Relaxed structures: SrPd2Zn

One point defect at a time was put into SrPd2Zn: Sr vacancy (20-fold site); Pd vacancy; Zn interstitial. The perfect cell has 36 atoms. Its lattice was held, and the atoms relaxed.

SrPd2Zn (C2/m), relaxed in r2SCAN:
{"group": "C2/m", "cell": {"a": 9.84, "b": 5.681, "c": 8.881, "beta": 111.67}, "sites": [["Pd", "4i", 0.0798, 0.5, 0.2417], ["Pd", "8j", 0.169, 0.2512, 0.7579], ["Sr", "2a", 0, 0, 0], ["Sr", "4i", 0.1393, 0, 0.4179], ["Zn", "2d", 0, 0.5, 0.5], ["Zn", "4i", 0.168, 0.5, 0.0029]]}

SrPd2Zn (C2/m), relaxed in PBEsol:
{"group": "C2/m", "cell": {"a": 9.73, "b": 5.617, "c": 8.828, "beta": 111.56}, "sites": [["Pd", "4i", 0.0806, 0.5, 0.2428], ["Pd", "8j", 0.1688, 0.2505, 0.7568], ["Sr", "2a", 0, 0, 0], ["Sr", "4i", 0.1391, 0, 0.4173], ["Zn", "2d", 0, 0.5, 0.5], ["Zn", "4i", 0.1677, 0.5, 0.002]]}

A neutral Sr vacancy (20-fold site) in SrPd2Zn (C2/m), 36-atom cell, relaxed in r2SCAN:
{"group": "C2/m", "cell": {"a": 9.84, "b": 17.043, "c": 8.881, "beta": 111.67}, "sites": [["Pd", "4i", 0.0788, 0.5, 0.2375], ["Pd", "8j", 0.0805, 0.1737, 0.2437], ["Pd", "8j", 0.1598, 0.4148, 0.7556], ["Pd", "8j", 0.1709, 0.2504, 0.7647], ["Pd", "8j", 0.1771, 0.0862, 0.7519], ["Sr", "4g", 0, 0.3325, 0], ["Sr", "4i", 0.1034, 0, 0.3269], ["Sr", "8j", 0.145, 0.3371, 0.4244], ["Zn", "2d", 0, 0.5, 0.5], ["Zn", "4h", 0, 0.1661, 0.5], ["Zn", "4i", 0.1819, 0.5, 0.0037], ["Zn", "8j", 0.16, 0.157, 0.0006]]}

A neutral Sr vacancy (20-fold site) in SrPd2Zn (C2/m), 36-atom cell, relaxed in PBEsol:
{"group": "C2/m", "cell": {"a": 9.73, "b": 16.852, "c": 8.828, "beta": 111.56}, "sites": [["Pd", "4i", 0.0792, 0.5, 0.2383], ["Pd", "8j", 0.0818, 0.1728, 0.2454], ["Pd", "8j", 0.1604, 0.4147, 0.7542], ["Pd", "8j", 0.1709, 0.2504, 0.7645], ["Pd", "8j", 0.1757, 0.0855, 0.7499], ["Sr", "4g", 0, 0.3326, 0], ["Sr", "4i", 0.1087, 0, 0.3399], ["Sr", "8j", 0.1437, 0.3364, 0.4226], ["Zn", "2d", 0, 0.5, 0.5], ["Zn", "4h", 0, 0.1667, 0.5], ["Zn", "4i", 0.1823, 0.5, 0.003], ["Zn", "8j", 0.1594, 0.1567, 0.9997]]}

A neutral Pd vacancy in SrPd2Zn (C2/m), 36-atom cell, relaxed in r2SCAN:
35
Lattice="-2.8405 1.64 8.2528 8.5215 -4.9199 0 0 9.8397 0" pbc="T T T"
Zn 2.817 -1.626 0.032
Zn 2.851 1.622 0.023
Zn 0.021 6.56 0.023
Zn 5.681 -3.28 0.086
Pd 7.157 -2.493 1.992
Pd 2.811 -0.017 2.021
Pd 7.074 2.407 1.992
Pd 1.452 2.51 1.992
Pd 4.278 2.46 1.993
Pd 0.008 4.905 1.993
Pd 5.737 4.888 1.992
Pd 1.42 7.414 2.021
Sr 5.639 -0.061 3.407
Sr 2.872 4.986 3.407
Sr -0.01 0.006 3.462
Zn 0.008 3.282 4.134
Zn 5.683 3.273 4.134
Zn 2.744 -1.584 4.175
Sr 5.7 -3.291 4.802
Sr 2.845 1.667 4.783
Sr -0.021 6.543 4.783
Pd 4.243 -0.825 6.24
Pd 5.678 1.643 6.243
Pd 1.416 4.101 6.243
Pd 2.836 6.577 6.24
Pd 1.417 -0.818 6.348
Pd 0.009 1.639 6.263
Pd -1.422 4.083 6.25
Pd 4.274 4.11 6.25
Pd -1.415 9.013 6.263
Sr 5.672 -3.275 8.249
Zn 5.674 0 8.216
Sr 2.863 1.665 8.2
Zn 2.837 4.926 8.216
Sr -0.011 6.528 8.2

A neutral Pd vacancy in SrPd2Zn (C2/m), 36-atom cell, relaxed in PBEsol:
35
Lattice="-2.8087 1.6216 8.2102 8.4262 -4.8648 0 0 9.7297 0" pbc="T T T"
Sr 8.42 -4.861 0
Zn 2.8 -1.617 0.044
Zn 2.818 1.607 0.016
Zn 0.017 6.486 0.016
Zn 5.61 -3.239 0.079
Pd 7.07 -2.467 1.994
Pd 2.779 -0.01 2.017
Pd 4.225 2.431 1.993
Pd 6.999 2.383 1.992
Pd 1.435 2.477 1.992
Pd 5.672 4.841 1.994
Pd 0.007 4.855 1.993
Pd 1.398 7.328 2.017
Sr 5.578 -0.061 3.384
Sr -0.009 0.005 3.443
Sr 2.842 4.929 3.384
Zn 2.722 -1.572 4.14
Zn 0.009 3.244 4.114
Zn 5.621 3.235 4.114
Sr 5.638 -3.255 4.784
Sr 2.814 1.645 4.763
Sr -0.018 6.471 4.763
Pd 4.198 -0.814 6.201
Pd 0.01 1.616 6.226
Pd 5.614 1.62 6.204
Pd -1.411 4.04 6.209
Pd 1.404 4.058 6.204
Pd 4.222 4.066 6.209
Pd 2.804 6.501 6.201
Pd -1.395 8.913 6.226
Pd 1.4 -0.808 6.296
Zn 5.607 -0.002 8.183
Sr 2.832 1.654 8.154
Zn 2.805 4.875 8.183
Sr -0.016 6.451 8.154

A neutral Zn interstitial in SrPd2Zn (C2/m), 36-atom cell, relaxed in r2SCAN:
37
Lattice="-2.8405 1.64 8.2528 8.5215 -4.9199 0 0 9.8397 0" pbc="T T T"
Zn 5.623 -3.21 0.026
Sr 5.654 0.016 0.028
Zn 2.083 0.782 0.019
Zn 8.432 1.655 0.026
Zn 3.204 2.725 0.019
Pd 1.468 2.432 1.948
Pd 4.285 -2.451 2.032
Pd 7.128 -2.471 1.974
Pd 7.105 2.435 2.032
Pd 0.023 4.902 1.974
Pd 5.678 4.909 2
Pd 1.428 7.388 1.999
Pd 2.943 -0.063 2.166
Pd 4.366 2.403 2.166
Sr 0.063 -0.023 3.375
Sr 2.892 4.877 3.375
Sr 5.773 -0.053 3.504
Zn 0.064 3.243 4.055
Zn 5.749 3.267 4.174
Zn 2.885 8.147 4.174
Sr 5.741 -3.307 4.83
Sr 2.921 1.594 4.818
Sr 0.053 6.521 4.829
Pd 0.076 1.597 6.079
Pd 1.495 4.055 6.08
Pd 1.451 -0.811 6.242
Pd 4.268 4.069 6.243
Pd 4.286 -0.849 6.288
Pd 5.719 1.633 6.288
Pd -1.343 4.055 6.284
Pd 2.826 6.554 6.254
Pd -1.423 9.036 6.254
Zn 0 0.124 8.225
Zn -2.766 4.877 8.228
Zn 2.733 4.859 8.225
Sr 5.176 6.404 8.231
Sr -0.118 7.075 8.231

A neutral Zn interstitial in SrPd2Zn (C2/m), 36-atom cell, relaxed in PBEsol:
37
Lattice="-2.8087 1.6216 8.2102 8.4262 -4.8648 0 0 9.7297 0" pbc="T T T"
Zn 5.562 -3.176 0.019
Sr 5.595 0.013 0.025
Zn 2.049 0.771 0.011
Zn 8.34 1.636 0.019
Zn 3.166 2.704 0.011
Pd 4.24 -2.426 2.029
Pd 7.047 -2.447 1.971
Pd 1.456 2.403 1.951
Pd 7.03 2.406 2.029
Pd 0.025 4.851 1.971
Pd 5.609 4.854 1.993
Pd 1.409 7.31 1.993
Pd 2.907 -0.052 2.158
Pd 4.308 2.373 2.158
Sr 0.056 -0.02 3.358
Sr 2.854 4.827 3.358
Sr 5.706 -0.051 3.477
Zn 0.056 3.211 4.035
Zn 5.685 3.236 4.151
Zn 2.849 8.054 4.15
Sr 5.671 -3.268 4.81
Sr 2.888 1.576 4.797
Sr 0.049 6.452 4.81
Pd 0.078 1.577 6.044
Pd 1.482 4.009 6.044
Pd 1.432 -0.804 6.2
Pd 4.243 -0.84 6.245
Pd 5.658 1.61 6.245
Pd -1.332 4.012 6.237
Pd 4.221 4.027 6.2
Pd 2.792 6.474 6.224
Pd -1.402 8.94 6.224
Zn 0.015 0.113 8.193
Zn -2.736 4.823 8.191
Zn 2.719 4.795 8.193
Sr 5.12 6.333 8.193
Sr -0.115 6.993 8.193
